Relaxed structures from a DFT study of RuCp2 adsorbed on Al-terminated RuAl(100)

They can include metastable forms and reference structures, such as a clean host or a free molecule. Learned potentials proposed many of the starting structures, and made any amorphous part.

A slab (Al72C10H10Ru55), relaxed in rev-vdW-DF2 with the first 72 atoms held:
147
Lattice="12.6974 0 0 0 12.6974 0 0 0 30" pbc="T T F"
Al 0 0 6
Al 4.233 0 6
Al 8.465 0 6
Al 2.116 2.116 6
Al 6.349 2.116 6
Al 10.581 2.116 6
Al 0 4.233 6
Al 4.233 4.233 6
Al 8.465 4.233 6
Al 2.116 6.349 6
Al 6.349 6.349 6
Al 10.581 6.349 6
Al 0 8.465 6
Al 4.233 8.465 6
Al 8.465 8.465 6
Al 2.116 10.581 6
Al 6.349 10.581 6
Al 10.581 10.581 6
Ru 2.116 0 7.496
Ru 6.349 0 7.496
Ru 10.581 0 7.496
Ru 0 2.116 7.496
Ru 4.233 2.116 7.496
Ru 8.465 2.116 7.496
Ru 2.116 4.233 7.496
Ru 6.349 4.233 7.496
Ru 10.581 4.233 7.496
Ru 0 6.349 7.496
Ru 4.233 6.349 7.496
Ru 8.465 6.349 7.496
Ru 2.116 8.465 7.496
Ru 6.349 8.465 7.496
Ru 10.581 8.465 7.496
Ru 0 10.581 7.496
Ru 4.233 10.581 7.496
Ru 8.465 10.581 7.496
Al 0 0 8.993
Al 4.233 0 8.993
Al 8.465 0 8.993
Al 2.116 2.116 8.993
Al 6.349 2.116 8.993
Al 10.581 2.116 8.993
Al 0 4.233 8.993
Al 4.233 4.233 8.993
Al 8.465 4.233 8.993
Al 2.116 6.349 8.993
Al 6.349 6.349 8.993
Al 10.581 6.349 8.993
Al 0 8.465 8.993
Al 4.233 8.465 8.993
Al 8.465 8.465 8.993
Al 2.116 10.581 8.993
Al 6.349 10.581 8.993
Al 10.581 10.581 8.993
Ru 2.116 0 10.489
Ru 6.349 0 10.489
Ru 10.581 0 10.489
Ru 0 2.116 10.489
Ru 4.233 2.116 10.489
Ru 8.465 2.116 10.489
Ru 2.116 4.233 10.489
Ru 6.349 4.233 10.489
Ru 10.581 4.233 10.489
Ru 0 6.349 10.489
Ru 4.233 6.349 10.489
Ru 8.465 6.349 10.489
Ru 2.116 8.465 10.489
Ru 6.349 8.465 10.489
Ru 10.581 8.465 10.489
Ru 0 10.581 10.489
Ru 4.233 10.581 10.489
Ru 8.465 10.581 10.489
Al 0 0.004 11.952
Al 8.464 -0.001 11.956
Al 2.115 2.117 11.956
Al 6.349 2.116 11.955
Al 10.582 2.117 11.956
Al 0 4.232 11.958
Al 4.233 4.233 11.955
Al 8.465 4.233 11.955
Al 2.115 6.348 11.956
Al 6.349 6.349 11.955
Al 10.582 6.348 11.956
Al 0 8.461 11.952
Al 4.233 8.466 11.956
Al 8.464 8.466 11.956
Al 2.12 10.581 11.952
Al 6.348 10.581 11.958
Al 10.577 10.581 11.952
Al 4.233 12.696 11.956
Ru 2.116 -0.001 13.528
Ru 6.348 0 13.534
Ru 10.581 0 13.529
Ru 0 2.114 13.539
Ru 4.233 2.117 13.529
Ru 8.465 2.117 13.531
Ru 2.117 4.232 13.535
Ru 6.349 4.233 13.535
Ru 10.581 4.233 13.535
Ru 4.233 6.348 13.529
Ru 8.464 6.348 13.531
Ru 0 6.351 13.539
Ru 2.116 8.466 13.528
Ru 6.348 8.465 13.535
Ru 10.581 8.465 13.529
Ru 0 10.581 13.509
Ru 4.229 10.581 13.54
Ru 8.467 10.581 13.538
Al 4.228 0.002 14.78
Al 8.468 0.001 14.78
Al 2.118 2.112 14.779
Al 6.349 2.116 14.779
Al 10.58 2.113 14.781
Al 0 4.233 14.78
Al 4.232 4.233 14.779
Al 8.466 4.233 14.779
Al 6.349 6.349 14.779
Al 2.118 6.353 14.779
Al 10.58 6.352 14.781
Al 0 8.479 14.775
Al 4.228 8.463 14.781
Al 8.468 8.464 14.78
Al 2.1 10.581 14.779
Al 6.348 10.581 14.78
Al 10.595 10.581 14.774
Al 0.001 12.683 14.776
H 2.476 10.688 17.846
H 0.778 0.108 17.932
H 0.989 8.416 17.882
C 0.601 9.432 17.909
C 1.389 10.635 17.881
C 0.489 11.755 17.935
H 11.066 9.129 17.999
C 11.914 9.81 17.977
C 11.845 11.245 17.994
H 10.937 11.843 18.03
Ru 0.255 10.557 19.749
H 1.176 8.387 21.5
C 0.783 9.4 21.525
C 1.559 10.605 21.503
H 2.643 10.665 21.457
H 0.933 0.069 21.565
H 11.256 9.077 21.634
C 12.096 9.765 21.596
C 12.017 11.197 21.617
C 0.655 11.715 21.559
H 11.105 11.786 21.674

A slab (Al72C10H10Ru55), relaxed in rev-vdW-DF2 with the first 72 atoms held:
147
Lattice="12.6974 0 0 0 12.6974 0 0 0 30" pbc="T T F"
Al 0 0 6
Al 4.233 0 6
Al 8.465 0 6
Al 2.116 2.116 6
Al 6.349 2.116 6
Al 10.581 2.116 6
Al 0 4.233 6
Al 4.233 4.233 6
Al 8.465 4.233 6
Al 2.116 6.349 6
Al 6.349 6.349 6
Al 10.581 6.349 6
Al 0 8.465 6
Al 4.233 8.465 6
Al 8.465 8.465 6
Al 2.116 10.581 6
Al 6.349 10.581 6
Al 10.581 10.581 6
Ru 2.116 0 7.496
Ru 6.349 0 7.496
Ru 10.581 0 7.496
Ru 0 2.116 7.496
Ru 4.233 2.116 7.496
Ru 8.465 2.116 7.496
Ru 2.116 4.233 7.496
Ru 6.349 4.233 7.496
Ru 10.581 4.233 7.496
Ru 0 6.349 7.496
Ru 4.233 6.349 7.496
Ru 8.465 6.349 7.496
Ru 2.116 8.465 7.496
Ru 6.349 8.465 7.496
Ru 10.581 8.465 7.496
Ru 0 10.581 7.496
Ru 4.233 10.581 7.496
Ru 8.465 10.581 7.496
Al 0 0 8.993
Al 4.233 0 8.993
Al 8.465 0 8.993
Al 2.116 2.116 8.993
Al 6.349 2.116 8.993
Al 10.581 2.116 8.993
Al 0 4.233 8.993
Al 4.233 4.233 8.993
Al 8.465 4.233 8.993
Al 2.116 6.349 8.993
Al 6.349 6.349 8.993
Al 10.581 6.349 8.993
Al 0 8.465 8.993
Al 4.233 8.465 8.993
Al 8.465 8.465 8.993
Al 2.116 10.581 8.993
Al 6.349 10.581 8.993
Al 10.581 10.581 8.993
Ru 2.116 0 10.489
Ru 6.349 0 10.489
Ru 10.581 0 10.489
Ru 0 2.116 10.489
Ru 4.233 2.116 10.489
Ru 8.465 2.116 10.489
Ru 2.116 4.233 10.489
Ru 6.349 4.233 10.489
Ru 10.581 4.233 10.489
Ru 0 6.349 10.489
Ru 4.233 6.349 10.489
Ru 8.465 6.349 10.489
Ru 2.116 8.465 10.489
Ru 6.349 8.465 10.489
Ru 10.581 8.465 10.489
Ru 0 10.581 10.489
Ru 4.233 10.581 10.489
Ru 8.465 10.581 10.489
Al 0.001 0.001 11.956
Al 4.232 0.001 11.956
Al 2.116 2.116 11.958
Al 6.345 2.116 11.952
Al 10.585 2.116 11.952
Al 0.001 4.232 11.956
Al 4.231 4.231 11.956
Al 8.465 4.237 11.952
Al 2.116 6.349 11.955
Al 6.35 6.35 11.956
Al 10.58 6.35 11.956
Al 0 8.465 11.955
Al 4.232 8.465 11.955
Al 8.465 8.464 11.958
Al 2.116 10.581 11.955
Al 6.35 10.581 11.956
Al 10.581 10.581 11.956
Al 8.465 12.694 11.952
Ru 2.117 0 13.534
Ru 6.349 0.001 13.53
Ru 10.582 0 13.529
Ru 4.236 2.116 13.539
Ru 8.465 2.118 13.508
Ru 12.695 2.116 13.539
Ru 2.117 4.233 13.535
Ru 6.349 4.233 13.526
Ru 10.581 4.233 13.528
Ru 0.001 6.35 13.53
Ru 4.232 6.35 13.528
Ru 8.465 6.345 13.541
Ru 2.116 8.465 13.536
Ru 6.349 8.465 13.534
Ru 10.581 8.465 13.534
Ru 0.001 10.581 13.531
Ru 4.232 10.581 13.531
Ru 8.465 10.583 13.537
Al 4.236 -0.001 14.781
Al 8.466 0.014 14.772
Al 12.695 -0.001 14.78
Al 2.117 2.117 14.78
Al 6.364 2.118 14.775
Al 10.567 2.117 14.775
Al 4.238 4.235 14.78
Al 8.464 4.217 14.78
Al 12.693 4.234 14.78
Al 2.116 6.348 14.779
Al 6.346 6.345 14.779
Al 10.583 6.346 14.781
Al -0.001 8.465 14.779
Al 4.233 8.465 14.779
Al 8.465 8.464 14.78
Al 2.116 10.582 14.78
Al 6.348 10.585 14.78
Al 10.582 10.584 14.78
H 7.696 4.628 17.833
H 6.115 2.421 17.861
C 7.204 2.427 17.887
C 9.411 3.163 17.934
C 8.041 3.597 17.872
H 10.286 3.809 17.926
H 7.725 0.236 17.976
H 10.302 1.092 18.024
C 8.057 1.272 17.955
C 9.419 1.727 17.982
Ru 8.365 2.498 19.735
H 5.997 2.591 21.471
C 7.083 2.576 21.504
C 7.943 3.722 21.496
H 7.623 4.76 21.457
H 7.554 0.376 21.597
C 7.907 1.404 21.57
C 9.276 1.826 21.604
C 9.299 3.259 21.558
H 10.188 3.884 21.576
H 10.143 1.173 21.661

A slab (Al72C10H10Ru55), relaxed in rev-vdW-DF2 with the first 72 atoms held:
147
Lattice="12.6974 0 0 0 12.6974 0 0 0 30" pbc="T T F"
Al 0 0 6
Al 4.233 0 6
Al 8.465 0 6
Al 2.116 2.116 6
Al 6.349 2.116 6
Al 10.581 2.116 6
Al 0 4.233 6
Al 4.233 4.233 6
Al 8.465 4.233 6
Al 2.116 6.349 6
Al 6.349 6.349 6
Al 10.581 6.349 6
Al 0 8.465 6
Al 4.233 8.465 6
Al 8.465 8.465 6
Al 2.116 10.581 6
Al 6.349 10.581 6
Al 10.581 10.581 6
Ru 2.116 0 7.496
Ru 6.349 0 7.496
Ru 10.581 0 7.496
Ru 0 2.116 7.496
Ru 4.233 2.116 7.496
Ru 8.465 2.116 7.496
Ru 2.116 4.233 7.496
Ru 6.349 4.233 7.496
Ru 10.581 4.233 7.496
Ru 0 6.349 7.496
Ru 4.233 6.349 7.496
Ru 8.465 6.349 7.496
Ru 2.116 8.465 7.496
Ru 6.349 8.465 7.496
Ru 10.581 8.465 7.496
Ru 0 10.581 7.496
Ru 4.233 10.581 7.496
Ru 8.465 10.581 7.496
Al 0 0 8.993
Al 4.233 0 8.993
Al 8.465 0 8.993
Al 2.116 2.116 8.993
Al 6.349 2.116 8.993
Al 10.581 2.116 8.993
Al 0 4.233 8.993
Al 4.233 4.233 8.993
Al 8.465 4.233 8.993
Al 2.116 6.349 8.993
Al 6.349 6.349 8.993
Al 10.581 6.349 8.993
Al 0 8.465 8.993
Al 4.233 8.465 8.993
Al 8.465 8.465 8.993
Al 2.116 10.581 8.993
Al 6.349 10.581 8.993
Al 10.581 10.581 8.993
Ru 2.116 0 10.489
Ru 6.349 0 10.489
Ru 10.581 0 10.489
Ru 0 2.116 10.489
Ru 4.233 2.116 10.489
Ru 8.465 2.116 10.489
Ru 2.116 4.233 10.489
Ru 6.349 4.233 10.489
Ru 10.581 4.233 10.489
Ru 0 6.349 10.489
Ru 4.233 6.349 10.489
Ru 8.465 6.349 10.489
Ru 2.116 8.465 10.489
Ru 6.349 8.465 10.489
Ru 10.581 8.465 10.489
Ru 0 10.581 10.489
Ru 4.233 10.581 10.489
Ru 8.465 10.581 10.489
Al -0.001 -0.001 11.956
Al 4.233 0.004 11.952
Al 8.466 -0.001 11.956
Al 2.117 2.117 11.956
Al 6.348 2.117 11.956
Al 10.581 2.116 11.955
Al 0 4.232 11.955
Al 4.232 4.234 11.958
Al 8.465 4.232 11.955
Al 2.118 6.348 11.956
Al 6.347 6.348 11.956
Al 10.581 6.348 11.955
Al -0.001 8.466 11.956
Al 4.233 8.461 11.952
Al 8.466 8.466 11.956
Al 2.112 10.581 11.952
Al 6.352 10.581 11.952
Al 10.581 10.581 11.958
Ru 2.116 0 13.529
Ru 6.349 0 13.53
Ru 10.581 0 13.534
Ru 0 2.116 13.531
Ru 4.233 2.115 13.537
Ru 8.465 2.116 13.531
Ru 2.116 4.232 13.534
Ru 6.349 4.232 13.534
Ru 10.581 4.232 13.536
Ru 0 6.348 13.529
Ru 8.466 6.348 13.529
Ru 4.233 6.352 13.54
Ru 2.116 8.465 13.527
Ru 6.348 8.465 13.527
Ru 10.581 8.464 13.535
Ru 0.003 10.581 13.539
Ru 4.232 10.58 13.509
Ru 8.463 10.581 13.538
Al 0.003 0.001 14.781
Al 8.462 0.001 14.781
Al 2.115 2.113 14.78
Al 6.35 2.113 14.78
Al 10.581 2.115 14.779
Al 0.001 4.233 14.779
Al 4.233 4.234 14.78
Al 8.464 4.233 14.779
Al 10.581 6.349 14.779
Al 2.115 6.353 14.78
Al 6.351 6.353 14.78
Al 0.005 8.463 14.779
Al 4.232 8.48 14.779
Al 8.46 8.463 14.78
Al 2.13 10.58 14.775
Al 6.335 10.58 14.774
Al 10.581 10.581 14.78
Al 4.232 12.684 14.774
H 4.713 8.081 17.811
H 2.181 9.067 17.844
C 4.435 9.133 17.858
C 3.095 9.655 17.891
C 5.346 10.244 17.93
H 6.433 10.18 17.933
C 3.18 11.087 17.975
C 4.569 11.45 18
H 2.339 11.777 18.004
H 4.967 12.462 18.054
Ru 4.121 10.202 19.739
H 4.704 7.857 21.408
H 2.176 8.836 21.464
C 4.426 8.906 21.472
C 3.09 9.424 21.5
C 5.333 10.014 21.548
H 6.417 9.952 21.554
C 3.17 10.852 21.595
C 4.556 11.217 21.624
H 2.328 11.538 21.643
H 4.949 12.228 21.699

A slab (Al72C10H10Ru55), relaxed in rev-vdW-DF2 with the first 72 atoms held:
147
Lattice="12.6974 0 0 0 12.6974 0 0 0 30" pbc="T T F"
Al 0 0 6
Al 4.233 0 6
Al 8.465 0 6
Al 2.116 2.116 6
Al 6.349 2.116 6
Al 10.581 2.116 6
Al 0 4.233 6
Al 4.233 4.233 6
Al 8.465 4.233 6
Al 2.116 6.349 6
Al 6.349 6.349 6
Al 10.581 6.349 6
Al 0 8.465 6
Al 4.233 8.465 6
Al 8.465 8.465 6
Al 2.116 10.581 6
Al 6.349 10.581 6
Al 10.581 10.581 6
Ru 2.116 0 7.496
Ru 6.349 0 7.496
Ru 10.581 0 7.496
Ru 0 2.116 7.496
Ru 4.233 2.116 7.496
Ru 8.465 2.116 7.496
Ru 2.116 4.233 7.496
Ru 6.349 4.233 7.496
Ru 10.581 4.233 7.496
Ru 0 6.349 7.496
Ru 4.233 6.349 7.496
Ru 8.465 6.349 7.496
Ru 2.116 8.465 7.496
Ru 6.349 8.465 7.496
Ru 10.581 8.465 7.496
Ru 0 10.581 7.496
Ru 4.233 10.581 7.496
Ru 8.465 10.581 7.496
Al 0 0 8.993
Al 4.233 0 8.993
Al 8.465 0 8.993
Al 2.116 2.116 8.993
Al 6.349 2.116 8.993
Al 10.581 2.116 8.993
Al 0 4.233 8.993
Al 4.233 4.233 8.993
Al 8.465 4.233 8.993
Al 2.116 6.349 8.993
Al 6.349 6.349 8.993
Al 10.581 6.349 8.993
Al 0 8.465 8.993
Al 4.233 8.465 8.993
Al 8.465 8.465 8.993
Al 2.116 10.581 8.993
Al 6.349 10.581 8.993
Al 10.581 10.581 8.993
Ru 2.116 0 10.489
Ru 6.349 0 10.489
Ru 10.581 0 10.489
Ru 0 2.116 10.489
Ru 4.233 2.116 10.489
Ru 8.465 2.116 10.489
Ru 2.116 4.233 10.489
Ru 6.349 4.233 10.489
Ru 10.581 4.233 10.489
Ru 0 6.349 10.489
Ru 4.233 6.349 10.489
Ru 8.465 6.349 10.489
Ru 2.116 8.465 10.489
Ru 6.349 8.465 10.489
Ru 10.581 8.465 10.489
Ru 0 10.581 10.489
Ru 4.233 10.581 10.489
Ru 8.465 10.581 10.489
Al 0.001 -0.001 11.956
Al 8.465 0.004 11.952
Al 2.116 2.116 11.955
Al 6.35 2.117 11.956
Al 10.58 2.117 11.956
Al 0 4.233 11.955
Al 4.232 4.233 11.955
Al 8.465 4.232 11.958
Al 2.116 6.349 11.955
Al 6.35 6.348 11.956
Al 10.58 6.348 11.956
Al 0.001 8.466 11.956
Al 4.232 8.466 11.956
Al 8.465 8.461 11.952
Al 2.117 10.581 11.958
Al 6.345 10.581 11.952
Al 10.585 10.581 11.952
Al 4.232 12.696 11.956
Ru 2.116 0 13.534
Ru 6.349 0 13.527
Ru 10.581 0 13.528
Ru 0.001 2.117 13.53
Ru 4.232 2.117 13.529
Ru 8.465 2.113 13.54
Ru 2.116 4.233 13.536
Ru 6.348 4.232 13.535
Ru 10.581 4.232 13.534
Ru 0 6.348 13.531
Ru 4.232 6.348 13.531
Ru 8.465 6.351 13.538
Ru 2.116 8.465 13.534
Ru 6.348 8.465 13.529
Ru 10.581 8.465 13.529
Ru 4.236 10.581 13.539
Ru 8.465 10.582 13.508
Ru 12.695 10.581 13.538
Al 4.237 0.002 14.779
Al 12.693 0.002 14.78
Al 2.116 2.116 14.779
Al 6.347 2.111 14.78
Al 10.583 2.112 14.781
Al -0.001 4.232 14.779
Al 4.233 4.232 14.779
Al 8.465 4.232 14.78
Al 2.116 6.35 14.779
Al 6.347 6.352 14.78
Al 10.582 6.352 14.78
Al 4.236 8.464 14.781
Al 8.465 8.479 14.773
Al 12.694 8.464 14.781
Al 2.117 10.581 14.78
Al 6.364 10.582 14.776
Al 10.567 10.582 14.774
Al 8.464 12.682 14.778
H 8.46 0.336 17.863
C 7.588 9.77 17.947
C 9.531 11.047 17.935
C 7.208 11.155 17.894
H 10.58 11.338 17.941
H 6.191 11.542 17.866
C 8.409 11.945 17.885
H 9.622 8.796 18.002
H 6.908 8.921 17.952
C 9.023 9.704 17.971
Ru 8.322 10.785 19.737
H 8.403 0.449 21.482
C 7.151 11.277 21.515
H 6.135 11.662 21.49
C 8.35 12.062 21.511
H 9.553 8.916 21.638
H 6.845 9.047 21.586
C 8.958 9.825 21.593
C 7.526 9.894 21.565
C 9.467 11.164 21.559
H 10.516 11.45 21.574
